Relaxed structures: Ca3Al3Si2TaO14

In Ca3Al3Si2TaO14, every Ca atom was replaced by Mg or Zn. Each began in the structure of Ca3Al3Si2TaO14, and the atoms and the lattice relaxed within its symmetry.

Ca3Al3Si2TaO14 (P321), relaxed in PBEsol (VASP):
{"group": "P321", "cell": {"a": 7.993, "c": 4.919}, "sites": [["Al", "3f", 0, 0.2541, 0.5], ["Ca", "3e", 0, 0.5757, 0], ["O", "2d", "1/3", "2/3", 0.217], ["O", "6g", 0.0872, 0.8604, 0.2423], ["O", "6g", 0.1538, 0.4704, 0.6828], ["Si", "2d", "1/3", "2/3", 0.5444], ["Ta", "1a", 0, 0, 0]]}

Ca3Al3Si2TaO14 (P321), relaxed in r2SCAN-L (VASP):
{"group": "P321", "cell": {"a": 8.022, "c": 4.91}, "sites": [["Al", "3f", 0, 0.2577, 0.5], ["Ca", "3e", 0, 0.5767, 0], ["O", "2d", "1/3", "2/3", 0.2173], ["O", "6g", 0.0923, 0.8644, 0.2418], ["O", "6g", 0.1549, 0.4718, 0.681], ["Si", "2d", "1/3", "2/3", 0.5436], ["Ta", "1a", 0, 0, 0]]}

Mg3Al3Si2TaO14 (P321), unstable to distortion according to a learned potential, relaxed in PBEsol (VASP):
{"group": "P321", "cell": {"a": 7.665, "c": 4.777}, "sites": [["Al", "3f", 0, 0.2583, 0.5], ["Mg", "3e", 0, 0.5796, 0], ["O", "2d", "1/3", "2/3", 0.2346], ["O", "6g", 0.0734, 0.8398, 0.2479], ["O", "6g", 0.1314, 0.4774, 0.7156], ["Si", "2d", "1/3", "2/3", 0.5706], ["Ta", "1a", 0, 0, 0]]}

Mg3Al3Si2TaO14 (P321), unstable to distortion according to a learned potential, relaxed in r2SCAN (VASP):
{"group": "P321", "cell": {"a": 7.685, "c": 4.755}, "sites": [["Al", "3f", 0, 0.2626, 0.5], ["Mg", "3e", 0, 0.5814, 0], ["O", "2d", "1/3", "2/3", 0.2373], ["O", "6g", 0.0783, 0.8433, 0.2475], ["O", "6g", 0.1317, 0.4795, 0.7151], ["Si", "2d", "1/3", "2/3", 0.5724], ["Ta", "1a", 0, 0, 0]]}

Mg3Al3Si2TaO14 (P321), unstable to distortion according to a learned potential, relaxed in r2SCAN-L (VASP):
{"group": "P321", "cell": {"a": 7.692, "c": 4.749}, "sites": [["Al", "3f", 0, 0.2637, 0.5], ["Mg", "3e", 0, 0.582, 0], ["O", "2d", "1/3", "2/3", 0.2362], ["O", "6g", 0.0793, 0.8434, 0.2474], ["O", "6g", 0.1315, 0.4801, 0.7163], ["Si", "2d", "1/3", "2/3", 0.572], ["Ta", "1a", 0, 0, 0]]}

Zn3Al3Si2TaO14 (P321), unstable to distortion according to a learned potential, relaxed in PBEsol (VASP):
{"group": "P321", "cell": {"a": 7.689, "c": 4.756}, "sites": [["Al", "3f", 0, 0.2612, 0.5], ["O", "2d", "1/3", "2/3", 0.2379], ["O", "6g", 0.0745, 0.8408, 0.248], ["O", "6g", 0.1292, 0.4796, 0.7177], ["Si", "2d", "1/3", "2/3", 0.5748], ["Ta", "1a", 0, 0, 0], ["Zn", "3e", 0, 0.5777, 0]]}

Zn3Al3Si2TaO14 (P321), unstable to distortion according to a learned potential, relaxed in r2SCAN (VASP):
{"group": "P321", "cell": {"a": 7.72, "c": 4.738}, "sites": [["Al", "3f", 0, 0.2655, 0.5], ["O", "2d", "1/3", "2/3", 0.2398], ["O", "6g", 0.0802, 0.8452, 0.2475], ["O", "6g", 0.1303, 0.4816, 0.7164], ["Si", "2d", "1/3", "2/3", 0.5755], ["Ta", "1a", 0, 0, 0], ["Zn", "3e", 0, 0.5796, 0]]}

Zn3Al3Si2TaO14 (P321), unstable to distortion according to a learned potential, relaxed in r2SCAN-L (VASP):
{"group": "P321", "cell": {"a": 7.753, "c": 4.729}, "sites": [["Al", "3f", 0, 0.2672, 0.5], ["O", "2d", "1/3", "2/3", 0.2382], ["O", "6g", 0.0823, 0.8468, 0.2472], ["O", "6g", 0.1308, 0.4823, 0.7167], ["Si", "2d", "1/3", "2/3", 0.5749], ["Ta", "1a", 0, 0, 0], ["Zn", "3e", 0, 0.5807, 0]]}
